Relaxed structures: Ia-3 Lu2O3(100) on F-43m BP(100)

1 cell of Lu2O3(100) on 10 of BP(100), with [010] along [02-1]; the film is strained by −1.1% and −1.1% in the plane and +1.2% along its normal. The learned potential PET-MAD placed the film on the substrate, for up to three pairs of terminations. DFT then relaxed up to 6 Å on each side of the interface, with the rest of the substrate held and the rest of the film rigid, and the same atoms of each slab alone.

The interface (100 B, 64 Lu, 96 O and 100 P atoms), relaxed in r2SCAN+rVV10:
360
Lattice="-3.201 9.6031 0 -9.6031 -3.201 0 0 0 60.48" pbc="T T F"
B -6.408 -0.004 7.499
B -9.609 3.197 7.499
B -3.207 3.197 7.499
B -6.408 6.398 7.499
B -3.207 9.599 7.499
P -6.4 -1.749 7.776
P -9.604 -1.46 7.773
P -9.601 1.452 7.776
P -3.199 1.452 7.776
P -6.403 1.741 7.773
P -6.4 4.653 7.776
P -9.604 4.942 7.773
P -3.202 4.942 7.773
P -3.199 7.854 7.776
P -6.403 8.143 7.773
B -8.003 -1.602 8.969
B -4.799 -1.599 8.972
B -8 1.602 8.972
B -4.802 1.599 8.969
B -1.598 1.602 8.972
B -11.201 4.803 8.972
B -8.003 4.8 8.969
B -4.799 4.803 8.972
B -1.601 4.8 8.969
B -4.802 8.001 8.969
P -8.004 0 10.114
P -4.797 0 10.115
P -1.602 0 10.114
P -11.205 3.201 10.114
P -7.998 3.201 10.115
P -4.803 3.201 10.114
P -1.596 3.201 10.115
P -11.199 6.402 10.115
P -8.004 6.402 10.114
P -4.797 6.402 10.115
B -9.602 0.001 11.24
B -6.402 0 11.239
B -3.2 0.001 11.24
B 0 0 11.239
B -9.603 3.201 11.239
B -6.401 3.202 11.24
B -3.201 3.201 11.239
B -9.602 6.403 11.24
B -6.402 6.402 11.239
B -3.2 6.403 11.24
P -9.603 -1.6 12.37
P -6.402 -1.6 12.37
P -9.603 1.601 12.37
P -6.402 1.6 12.37
P -3.201 1.601 12.37
P -9.603 4.802 12.37
P -6.402 4.802 12.37
P -3.201 4.802 12.37
P -6.402 8.003 12.37
P -3.201 8.003 12.37
B -8.003 -1.6 13.502
B -4.802 -1.601 13.502
B -8.003 1.6 13.502
B -4.802 1.601 13.502
B -1.601 1.6 13.502
B -11.204 4.802 13.502
B -8.003 4.802 13.502
B -4.802 4.802 13.502
B -1.6 4.802 13.502
B -4.802 8.003 13.502
P -8.003 0 14.634
P -4.802 0 14.634
P -1.6 0 14.634
P -11.204 3.201 14.634
P -8.003 3.201 14.634
P -4.802 3.201 14.634
P -1.601 3.201 14.634
P -11.204 6.402 14.634
P -8.003 6.402 14.634
P -4.802 6.402 14.634
B -9.603 0 15.765
B -6.402 0 15.765
B -3.201 0 15.765
B 0 0 15.765
B -9.603 3.201 15.765
B -6.402 3.201 15.765
B -3.201 3.201 15.765
B -9.603 6.402 15.765
B -6.402 6.402 15.765
B -3.201 6.402 15.765
P -9.603 -1.6 16.897
P -6.402 -1.6 16.897
P -9.603 1.601 16.897
P -6.402 1.6 16.897
P -3.201 1.601 16.897
P -9.603 4.802 16.897
P -6.402 4.802 16.897
P -3.201 4.802 16.897
P -6.402 8.003 16.897
P -3.201 8.003 16.897
B -8.003 -1.6 18.029
B -4.802 -1.601 18.029
B -8.003 1.6 18.029
B -4.802 1.601 18.029
B -1.601 1.6 18.029
B -11.204 4.802 18.029
B -8.003 4.802 18.029
B -4.802 4.802 18.029
B -1.6 4.802 18.029
B -4.802 8.003 18.029
P -8.003 0 19.161
P -4.802 0 19.161
P -1.6 0 19.161
P -11.204 3.201 19.161
P -8.003 3.201 19.161
P -4.802 3.201 19.161
P -1.601 3.201 19.161
P -11.204 6.402 19.161
P -8.003 6.402 19.161
P -4.802 6.402 19.161
B -9.603 0 20.293
B -6.402 0 20.293
B -3.201 0 20.293
B 0 0 20.293
B -9.603 3.201 20.293
B -6.402 3.201 20.293
B -3.201 3.201 20.293
B -9.603 6.402 20.293
B -6.402 6.402 20.293
B -3.201 6.402 20.293
P -9.603 -1.6 21.424
P -6.402 -1.6 21.424
P -9.603 1.601 21.424
P -6.402 1.6 21.424
P -3.201 1.601 21.424
P -9.603 4.802 21.424
P -6.402 4.802 21.424
P -3.201 4.802 21.424
P -6.402 8.003 21.424
P -3.201 8.003 21.424
B -8.003 -1.6 22.556
B -4.802 -1.601 22.556
B -8.003 1.6 22.556
B -4.802 1.601 22.556
B -1.601 1.6 22.556
B -11.204 4.802 22.556
B -8.003 4.802 22.556
B -4.802 4.802 22.556
B -1.6 4.802 22.556
B -4.802 8.003 22.556
P -8 -0.005 23.683
P -4.801 -0.002 23.698
P -1.604 -0.002 23.698
P -11.206 3.197 23.688
P -7.997 3.202 23.688
P -4.805 3.2 23.696
P -1.608 3.196 23.686
P -11.202 6.407 23.681
P -7.992 6.411 23.686
P -4.805 6.402 23.693
B -9.607 -0.018 24.801
B -6.41 0.01 24.824
B -9.598 3.205 24.806
B -6.402 3.21 24.844
B -3.205 3.201 24.831
B -12.796 6.389 24.816
B -9.595 6.427 24.797
B -6.401 6.403 24.837
B -3.206 6.4 24.829
B -3.204 -0.012 24.85
P -9.601 -1.617 25.944
P -9.597 1.574 25.913
P -9.592 4.836 25.898
P -6.4 -1.584 25.959
P -6.412 1.599 25.971
P -3.232 1.602 25.974
P -6.4 4.811 25.984
P -3.224 4.803 25.969
P -6.38 7.985 26.001
P -3.179 7.996 25.959
B -11.182 1.635 27.043
B -11.152 4.842 27.043
B -8.013 -1.617 27.098
B -4.812 -1.591 27.116
B -1.605 1.547 27.064
B -8.031 1.61 27.091
B -4.838 1.623 27.133
B -8.039 4.821 27.068
B -4.747 7.969 27.134
B -4.806 4.803 27.168
P -10.943 3.26 28.127
P -8.227 3.2 28.171
P -1.77 3.183 28.219
P -7.995 6.394 28.246
P -1.462 -0.011 28.34
P -4.89 3.18 28.316
P -11.241 6.397 28.257
P -4.693 6.418 28.327
B -9.61 -0.077 28.42
P -7.851 -0.017 28.37
P -4.994 0.007 28.371
B -3.234 -0.022 28.491
B -2.941 6.045 29.101
B -9.653 6.893 29.078
B -6.592 3.599 29.169
O -2.877 5.13 30.048
O -6.56 4.482 30.137
Lu -1.428 3.827 31.049
Lu -7.858 6.056 31.003
Lu -7.65 -1.512 31.263
Lu -4.666 4.89 31.298
O -9.764 -0.771 31.969
O -10.107 2.007 32.176
O -8.73 4.659 32.198
O -3.715 6.657 32.23
O -8.942 7.423 32.182
O -5.5 3.146 32.278
O -2.943 3.982 32.479
O -6.278 5.871 32.454
O -7.157 0.071 32.558
O -11.56 6.606 32.561
Lu -7.08 4.009 33.4
Lu -2.14 5.87 33.402
Lu -8.896 0.847 33.462
Lu -0.407 1.001 33.548
Lu -9.864 5.824 33.524
Lu -5.558 -0.707 33.653
Lu -4.112 2.684 33.701
Lu -5.088 7.185 33.652
O -2.241 1.863 34.528
O -7.795 2.3 34.572
O -11.002 4.349 34.585
O -6.92 8.009 34.559
O -4.306 8.934 34.807
O -6.457 -2.054 34.939
O -9.12 -0.873 34.879
O -4.841 0.959 34.886
O -3.818 6.15 34.943
O -10.472 1.608 34.961
O -5.394 3.738 34.956
O -8.316 5.044 34.994
Lu -2.969 0.133 35.724
Lu -9.401 3.324 35.768
Lu -6.319 2.068 36.123
Lu -1.279 3.044 36.101
Lu -7.899 6.828 36.123
Lu -2.876 7.815 36.11
Lu -7.799 -1.464 36.498
Lu -4.595 4.941 36.523
O -6.733 0.27 37.257
O -2.702 4.187 37.256
O -6.485 5.689 37.257
O -12.056 6.403 37.257
O -3.718 -1.139 37.365
O -2.265 1.41 37.365
O -8.049 2.746 37.366
O -10.741 3.928 37.366
O -9.405 -0.478 37.687
O -5.286 3.184 37.688
O -3.9 6.69 37.688
O -9.384 7.153 37.687
Lu -5.393 -0.664 38.712
Lu -0.592 0.937 38.713
Lu -8.272 1.041 38.713
Lu -3.471 2.641 38.712
Lu -6.994 4.137 38.712
Lu -10.516 5.633 38.713
Lu -2.192 5.738 38.713
Lu -5.715 7.234 38.712
O -4.604 1.123 39.738
O -10.088 1.585 39.737
O -8.701 5.09 39.737
O -4.582 8.752 39.738
O -8.52 -2.739 40.061
O -7.069 -0.189 40.06
O -3.247 4.346 40.059
O -5.939 5.528 40.059
O -1.933 1.871 40.169
O -7.503 2.587 40.169
O -11.286 4.088 40.169
O -7.255 8.004 40.168
Lu -2.992 0.136 40.965
Lu -9.394 3.337 40.963
Lu -6.089 1.419 41.305
Lu -1.496 3.655 41.303
Lu -7.69 6.221 41.303
Lu -3.097 8.456 41.305
Lu -7.794 -1.464 41.646
Lu -4.593 4.938 41.643
O -9.686 -0.713 42.44
O -5.654 3.202 42.441
O -3.532 6.672 42.44
O -9.104 7.388 42.44
O -1.647 -0.455 42.549
O -4.339 0.727 42.549
O -10.12 2.062 42.548
O -8.668 4.611 42.548
O -7.101 0.288 42.872
O -2.982 3.952 42.87
O -6.204 5.925 42.87
O -11.688 6.385 42.871
Lu -5.393 -0.664 43.896
Lu -8.916 0.832 43.895
Lu -0.592 0.936 43.896
Lu -4.114 2.432 43.897
Lu -6.994 4.138 43.896
Lu -2.192 5.738 43.896
Lu -9.873 5.842 43.895
Lu -5.071 7.444 43.897
O -2.299 1.889 44.921
O -7.783 2.35 44.922
O -11.006 4.324 44.922
O -6.887 7.987 44.92
O -6.448 -2.056 45.242
O -9.14 -0.874 45.243
O -5.319 3.663 45.244
O -3.868 6.213 45.244
O -4.884 0.886 45.353
O -10.456 1.602 45.351
O -8.335 5.072 45.352
O -4.302 8.989 45.352
Lu -2.993 0.135 46.126
Lu -9.395 3.336 46.163
Lu -6.29 2.019 46.519
Lu -1.284 3.023 46.51
Lu -7.905 6.852 46.511
Lu -2.898 7.856 46.519
Lu -7.795 -1.465 46.832
Lu -4.596 4.938 46.895
O -6.71 0.233 47.641
O -12.085 6.443 47.642
O -3.771 -1.093 47.696
O -2.217 1.366 47.695
O -8.039 2.741 47.771
O -10.753 3.932 47.769
O -2.711 4.151 47.798
O -6.479 5.726 47.801
O -9.392 -0.404 48.04
O -9.402 7.078 48.04
O -5.306 3.213 48.09
O -3.884 6.663 48.09
Lu -3.463 2.386 49.031
Lu -5.727 7.489 49.032
Lu -7.095 4.077 49.063
Lu -2.096 5.797 49.064
Lu -8.223 0.955 49.152
Lu -10.573 5.717 49.151
Lu -5.438 -0.84 49.266
Lu -0.551 1.11 49.267
O -4.736 1.061 49.997
O -9.984 1.782 50.025
O -8.811 4.892 50.021
O -4.451 8.812 49.997
O -8.49 -2.716 50.495
O -7.101 -0.217 50.493
O -2.093 1.9 50.508
O -7.099 7.972 50.511
O -7.37 2.721 50.773
O -11.429 3.958 50.765
Lu -9.399 3.338 51.201
Lu -6.057 1.205 51.597
Lu -3.136 8.668 51.598
Lu -2.998 0.133 51.67
O -4.564 0.801 52.836
O -4.626 9.065 52.833

The strained slab of Ia-3 Lu2O3(100) alone (64 Lu and 96 O atoms), relaxed in r2SCAN+rVV10:
160
Lattice="-3.201 9.6031 0 -9.6031 -3.201 0 0 0 38.4" pbc="T T F"
O -3.059 4.245 7.77
O -6.159 5.561 7.769
Lu -4.61 4.903 8.937
Lu -1.552 3.826 8.969
Lu -7.667 5.979 8.969
Lu -7.81 -1.498 9.366
O -9.83 -0.882 9.808
O -8.991 7.489 9.806
O -10.126 2.021 10.09
O -5.519 3.151 10.072
O -8.696 4.583 10.09
O -3.7 6.654 10.072
O -7.247 0.015 10.565
O -2.874 3.97 10.56
O -6.344 5.834 10.56
O -11.574 6.59 10.564
Lu -7.049 3.953 11.303
Lu -2.171 5.851 11.303
Lu -8.988 0.875 11.419
Lu -9.835 5.728 11.419
Lu -5.527 -0.772 11.504
Lu -0.491 0.974 11.504
Lu -4.149 2.659 11.523
Lu -5.07 7.146 11.523
O -2.29 1.819 12.439
O -6.928 7.986 12.439
O -7.818 2.26 12.49
O -11.004 4.343 12.491
O -4.888 0.894 12.731
O -4.331 8.911 12.731
O -6.452 -2.096 12.785
O -9.169 -0.904 12.785
O -5.391 3.671 12.845
O -3.828 6.133 12.846
O -10.486 1.594 12.902
O -8.336 5.009 12.902
Lu -3.008 0.1 13.618
Lu -9.411 3.301 13.685
Lu -6.327 2.021 14.012
Lu -1.315 3.011 14.011
Lu -7.903 6.793 14.011
Lu -2.892 7.783 14.012
Lu -7.81 -1.5 14.377
Lu -4.609 4.902 14.405
O -6.749 0.235 15.153
O -2.718 4.151 15.152
O -6.501 5.653 15.153
O -12.072 6.367 15.153
O -3.734 -1.175 15.26
O -2.281 1.374 15.261
O -8.065 2.71 15.262
O -10.757 3.893 15.262
O -9.421 -0.513 15.583
O -5.302 3.149 15.584
O -3.916 6.654 15.584
O -9.4 7.117 15.583
Lu -5.409 -0.7 16.608
Lu -0.608 0.901 16.609
Lu -8.288 1.006 16.609
Lu -3.487 2.606 16.608
Lu -7.01 4.102 16.608
Lu -10.533 5.598 16.609
Lu -2.208 5.702 16.609
Lu -5.731 7.198 16.608
O -4.62 1.087 17.634
O -10.104 1.549 17.633
O -8.718 5.055 17.633
O -4.598 8.717 17.634
O -8.536 -2.774 17.957
O -7.085 -0.225 17.956
O -3.263 4.311 17.955
O -5.955 5.492 17.955
O -1.949 1.835 18.065
O -7.519 2.551 18.064
O -11.302 4.052 18.065
O -7.271 7.968 18.064
Lu -3.008 0.1 18.861
Lu -9.41 3.301 18.859
Lu -6.105 1.384 19.201
Lu -1.512 3.619 19.199
Lu -7.706 6.185 19.199
Lu -3.113 8.42 19.201
Lu -7.81 -1.5 19.542
Lu -4.609 4.902 19.539
O -9.703 -0.749 20.336
O -5.67 3.166 20.337
O -3.548 6.637 20.336
O -9.12 7.352 20.335
O -1.663 -0.491 20.445
O -4.355 0.692 20.445
O -10.136 2.026 20.444
O -8.684 4.575 20.444
O -7.117 0.252 20.768
O -2.998 3.916 20.766
O -6.22 5.889 20.766
O -11.704 6.35 20.767
Lu -5.409 -0.7 21.792
Lu -8.932 0.796 21.791
Lu -0.608 0.901 21.792
Lu -4.13 2.396 21.793
Lu -7.01 4.102 21.792
Lu -2.208 5.703 21.792
Lu -9.889 5.807 21.791
Lu -5.087 7.408 21.793
O -2.316 1.854 22.817
O -7.799 2.314 22.818
O -11.022 4.288 22.817
O -6.903 7.951 22.816
O -6.464 -2.091 23.138
O -9.156 -0.91 23.139
O -5.335 3.628 23.14
O -3.884 6.177 23.14
O -4.9 0.851 23.248
O -10.472 1.566 23.247
O -8.351 5.036 23.248
O -4.318 8.953 23.248
Lu -3.009 0.099 24.022
Lu -9.411 3.3 24.059
Lu -6.306 1.983 24.415
Lu -1.3 2.987 24.406
Lu -7.921 6.816 24.406
Lu -2.914 7.82 24.415
Lu -7.811 -1.501 24.728
Lu -4.612 4.903 24.79
O -6.726 0.198 25.537
O -12.101 6.408 25.538
O -3.787 -1.129 25.592
O -2.233 1.33 25.591
O -8.055 2.705 25.666
O -10.769 3.896 25.665
O -2.727 4.116 25.694
O -6.495 5.691 25.697
O -9.408 -0.44 25.936
O -9.418 7.043 25.936
O -5.322 3.178 25.986
O -3.9 6.628 25.985
Lu -3.479 2.35 26.927
Lu -5.744 7.453 26.928
Lu -8.239 0.919 27.048
Lu -7.111 4.042 26.959
Lu -10.59 5.682 27.047
Lu -2.112 5.761 26.959
Lu -5.454 -0.875 27.162
Lu -0.567 1.074 27.163
O -4.752 1.025 27.893
O -10 1.746 27.921
O -8.827 4.856 27.917
O -4.467 8.776 27.893
O -8.506 -2.752 28.391
O -7.117 -0.252 28.389
O -2.109 1.864 28.404
O -7.115 7.936 28.407
O -7.386 2.685 28.669
O -11.445 3.922 28.661
Lu -9.415 3.303 29.097
Lu -6.073 1.169 29.493
Lu -3.152 8.632 29.494
Lu -3.014 0.098 29.566
O -4.58 0.765 30.732
O -4.643 9.029 30.729

The interface (100 B, 64 Lu, 96 O and 100 P atoms), relaxed in r2SCAN+rVV10:
360
Lattice="-3.201 9.6031 0 -9.6031 -3.201 0 0 0 60.48" pbc="T T F"
P -6.401 -1.608 7.041
P -9.602 1.593 7.041
P -3.2 1.593 7.041
P -6.401 4.794 7.041
P -3.2 7.995 7.041
B -7.53 -1.601 8.511
B -5.274 -1.599 8.514
B -10.731 1.6 8.511
B -8.474 1.602 8.514
B -4.329 1.6 8.511
B -2.072 1.602 8.514
B -11.676 4.803 8.514
B -7.53 4.801 8.511
B -5.274 4.803 8.514
B -4.329 8.002 8.511
P -8.001 0 9.489
P -4.801 0 9.49
P -1.599 0 9.489
P -11.202 3.201 9.489
P -8.002 3.201 9.49
P -4.8 3.201 9.489
P -1.599 3.201 9.49
P -11.203 6.402 9.49
P -8.001 6.402 9.489
P -4.801 6.402 9.49
B -9.602 -3.157 10.644
B -9.602 -0.045 10.646
B -6.401 0.044 10.644
B -3.2 -0.045 10.646
B -9.602 3.245 10.644
B -6.401 3.156 10.646
B -3.2 3.245 10.644
B -9.602 6.357 10.646
B -6.401 6.446 10.644
B -3.2 6.357 10.646
P -9.603 -1.602 11.796
P -6.401 -1.601 11.757
P -9.602 1.6 11.757
P -6.402 1.6 11.796
P -3.2 1.6 11.757
P -9.603 4.8 11.796
P -6.401 4.801 11.757
P -3.201 4.8 11.796
P -6.402 8.001 11.796
P -3.2 8.002 11.757
B -8.003 -1.6 12.908
B -4.802 -1.601 12.908
B -8.003 1.6 12.908
B -4.802 1.601 12.908
B -1.601 1.6 12.908
B -11.204 4.802 12.908
B -8.003 4.802 12.908
B -4.802 4.802 12.908
B -1.6 4.802 12.908
B -4.802 8.003 12.908
P -8.003 0 14.039
P -4.802 0 14.039
P -1.6 0 14.039
P -11.204 3.201 14.039
P -8.003 3.201 14.039
P -4.802 3.201 14.039
P -1.601 3.201 14.039
P -11.204 6.402 14.039
P -8.003 6.402 14.039
P -4.802 6.402 14.039
B -9.603 0 15.171
B -6.402 0 15.171
B -3.201 0 15.171
B 0 0 15.171
B -9.603 3.201 15.171
B -6.402 3.201 15.171
B -3.201 3.201 15.171
B -9.603 6.402 15.171
B -6.402 6.402 15.171
B -3.201 6.402 15.171
P -9.603 -1.6 16.303
P -6.402 -1.6 16.303
P -9.603 1.601 16.303
P -6.402 1.6 16.303
P -3.201 1.601 16.303
P -9.603 4.802 16.303
P -6.402 4.802 16.303
P -3.201 4.802 16.303
P -6.402 8.003 16.303
P -3.201 8.003 16.303
B -8.003 -1.6 17.435
B -4.802 -1.601 17.435
B -8.003 1.6 17.435
B -4.802 1.601 17.435
B -1.601 1.6 17.435
B -11.204 4.802 17.435
B -8.003 4.802 17.435
B -4.802 4.802 17.435
B -1.6 4.802 17.435
B -4.802 8.003 17.435
P -8.003 0 18.566
P -4.802 0 18.566
P -1.6 0 18.566
P -11.204 3.201 18.566
P -8.003 3.201 18.566
P -4.802 3.201 18.566
P -1.601 3.201 18.566
P -11.204 6.402 18.566
P -8.003 6.402 18.566
P -4.802 6.402 18.566
B -9.603 0 19.698
B -6.402 0 19.698
B -3.201 0 19.698
B 0 0 19.698
B -9.603 3.201 19.698
B -6.402 3.201 19.698
B -3.201 3.201 19.698
B -9.603 6.402 19.698
B -6.402 6.402 19.698
B -3.201 6.402 19.698
P -9.603 -1.6 20.83
P -6.402 -1.6 20.83
P -9.603 1.601 20.83
P -6.402 1.6 20.83
P -3.201 1.601 20.83
P -9.603 4.802 20.83
P -6.402 4.802 20.83
P -3.201 4.802 20.83
P -6.402 8.003 20.83
P -3.201 8.003 20.83
B -8.003 -1.6 21.962
B -4.802 -1.601 21.962
B -8.003 1.6 21.962
B -4.802 1.601 21.962
B -1.601 1.6 21.962
B -11.204 4.802 21.962
B -8.003 4.802 21.962
B -4.802 4.802 21.962
B -1.6 4.802 21.962
B -4.802 8.003 21.962
P -8.003 0 23.093
P -4.802 0 23.093
P -1.6 0 23.093
P -11.204 3.201 23.093
P -8.003 3.201 23.093
P -4.802 3.201 23.093
P -1.601 3.201 23.093
P -11.204 6.402 23.093
P -8.003 6.402 23.093
P -4.802 6.402 23.093
B -9.595 -0.002 24.215
B -6.398 0.001 24.228
B -3.198 -0.021 24.222
B -9.603 3.219 24.233
B -6.41 3.203 24.23
B -3.204 3.206 24.206
B -9.596 6.401 24.23
B -6.411 6.411 24.235
B -3.206 6.401 24.234
B -3.198 9.597 24.227
P -9.571 -1.602 25.342
P -9.601 1.605 25.337
P -3.188 1.596 25.3
P -6.372 -1.603 25.358
P -6.402 1.601 25.364
P -9.606 4.821 25.394
P -6.436 4.811 25.36
P -3.234 4.792 25.357
P -6.411 7.997 25.405
P -3.203 8 25.385
B -4.747 1.589 26.437
B -1.59 1.597 26.412
B -1.61 4.794 26.438
B -7.947 -1.603 26.473
B -8.025 1.613 26.501
B -11.215 4.839 26.532
B -8.002 4.844 26.543
B -4.866 4.786 26.498
B -4.797 7.966 26.529
B -4.822 -1.602 26.569
P -1.598 3.183 27.549
P -7.995 -0.016 27.622
P -1.611 0.025 27.586
P -4.824 3.139 27.611
P -11.198 3.182 27.601
P -4.81 0.068 27.66
P -8.011 3.227 27.657
P -11.17 6.449 27.713
P -4.853 6.359 27.713
P -8.014 6.417 27.752
B -3.196 3.52 28.528
B -9.633 -2.734 28.554
B -9.621 -0.391 28.552
B -3.177 -0.224 28.635
B -6.422 0.517 28.649
B -6.428 2.688 28.634
B -9.635 3.449 28.649
B -3.187 5.983 28.564
B -9.547 6.411 29.083
B -6.456 6.415 29.055
P -2.856 4.74 29.927
P -5.954 8.193 29.946
P -9.952 -1.575 29.991
P -10.062 4.65 29.955
P -6.964 1.62 30.071
O -6.572 5.458 30.058
O -9.425 7.402 30.054
Lu -7.533 -1.122 31.485
Lu -5.205 4.519 31.506
Lu -7.971 6.497 31.688
Lu -1.552 3.302 31.951
O -9.313 -0.996 32.677
O -5.783 3.014 32.742
O -3.411 4.405 32.682
O -8.72 4.749 32.706
O -7.218 8.234 32.719
O -6.939 0.357 32.772
O -6.199 5.736 32.917
O -9.74 7.253 32.905
O -10.314 1.533 33.185
O -2.407 1.87 33.178
Lu -5.535 -0.638 33.985
Lu -4.118 2.768 34.044
Lu -7.2 4.013 33.973
Lu -8.608 0.619 34.051
Lu -0.746 1.064 34.146
Lu -10.071 5.5 34.095
Lu -5.861 7.489 34.103
Lu -2.376 5.526 34.155
O -4.601 0.986 35.122
O -8.127 2.402 35.124
O -11.775 6.514 35.072
O -4.155 6.478 35.077
O -1.713 -0.491 35.342
O -11.016 3.885 35.348
O -8.519 5.171 35.449
O -9.875 -0.615 35.456
O -7.103 -0.195 35.538
O -5.627 3.585 35.523
O -2.856 3.999 35.457
O -7.408 7.819 35.458
Lu -3.164 8.097 36.249
Lu -6.364 1.695 36.315
Lu -3.479 -0.015 36.64
Lu -9.251 3.404 36.64
Lu -8.26 -1.602 36.657
Lu -4.472 4.988 36.656
Lu -1.564 3.293 37.026
Lu -7.965 6.494 37.039
O -6.5 -2.045 37.786
O -2.314 1.404 37.786
O -10.415 1.982 37.787
O -6.23 5.432 37.786
O -5.084 0.971 37.896
O -7.645 2.415 37.896
O -12.182 6.24 37.894
O -3.747 6.749 37.895
O -9.411 -0.605 38.217
O -3.319 3.99 38.217
O -8.951 4.888 38.218
O -6.978 8.101 38.218
Lu -5.564 -0.708 39.242
Lu -0.763 0.892 39.242
Lu -8.875 1.213 39.243
Lu -3.855 2.173 39.243
Lu -7.165 4.093 39.242
Lu -2.364 5.694 39.243
Lu -10.475 6.015 39.242
Lu -5.455 6.974 39.242
O -7.351 0.087 40.267
O -5.379 3.299 40.267
O -11.01 4.197 40.268
O -4.92 8.792 40.268
O -10.582 1.438 40.59
O -2.148 1.948 40.59
O -6.685 5.772 40.589
O -9.245 7.218 40.589
O -8.814 -2.819 40.698
O -4.629 0.63 40.698
O -8.1 2.756 40.699
O -3.916 6.206 40.699
Lu -6.364 1.693 41.492
Lu -3.163 8.095 41.495
Lu -7.649 -1.401 41.833
Lu -2.847 0.199 41.835
Lu -9.882 3.187 41.835
Lu -5.081 4.787 41.833
Lu -1.563 3.293 42.176
Lu -7.965 6.494 42.173
O -4.012 -1.218 42.97
O -9.431 -0.97 42.969
O -3.299 4.357 42.97
O -8.716 4.605 42.97
O -6.948 0.347 43.078
O -5.78 3.038 43.078
O -11.486 4.172 43.079
O -4.444 8.817 43.079
O -10.179 1.699 43.401
O -2.549 1.688 43.401
O -6.21 5.797 43.4
O -9.721 7.191 43.4
Lu -5.565 -0.708 44.426
Lu -8.656 0.572 44.425
Lu -0.763 0.892 44.426
Lu -4.073 2.814 44.425
Lu -7.165 4.093 44.426
Lu -10.257 5.374 44.426
Lu -2.363 5.694 44.426
Lu -5.674 7.615 44.426
O -4.608 0.996 45.452
O -8.121 2.39 45.451
O -11.781 6.5 45.45
O -4.15 6.489 45.45
O -9.886 -0.63 45.772
O -2.843 4.016 45.772
O -8.55 5.149 45.774
O -7.381 7.84 45.774
O -1.698 -0.445 45.882
O -7.117 -0.196 45.882
O -5.613 3.583 45.881
O -11.031 3.831 45.882
Lu -6.364 1.694 46.693
Lu -3.163 8.097 46.656
Lu -8.283 -1.608 47.04
Lu -3.448 0 47.049
Lu -9.283 3.387 47.049
Lu -4.448 4.996 47.039
Lu -1.563 3.294 47.362
Lu -7.967 6.496 47.424
O -2.271 1.408 48.171
O -10.464 1.981 48.171
O -12.25 6.255 48.226
O -3.682 6.736 48.225
O -6.526 -2.073 48.331
O -5.074 0.966 48.3
O -7.656 2.423 48.299
O -6.207 5.461 48.328
O -9.362 -0.546 48.569
O -3.37 3.935 48.57
O -8.92 4.892 48.619
O -7.014 8.1 48.62
Lu -5.577 -0.591 49.593
Lu -7.155 3.982 49.593
Lu -10.687 5.871 49.562
Lu -5.245 7.121 49.56
Lu -8.976 1.208 49.681
Lu -3.756 2.185 49.681
Lu -0.649 1.034 49.796
Lu -2.478 5.558 49.797
O -10.979 4.057 50.527
O -4.95 8.935 50.527
O -7.258 0.293 50.551
O -5.474 3.098 50.555
O -10.582 1.4 51.025
O -2.145 1.99 51.023
O -4.035 6.317 51.038
O -11.896 6.679 51.041
O -4.657 0.443 51.302
O -8.081 2.948 51.295
Lu -6.368 1.696 51.731
Lu -2.656 0.302 52.126
Lu -10.075 3.091 52.128
Lu -3.165 8.101 52.2
O -11.287 4.045 53.363
O -4.638 8.953 53.366
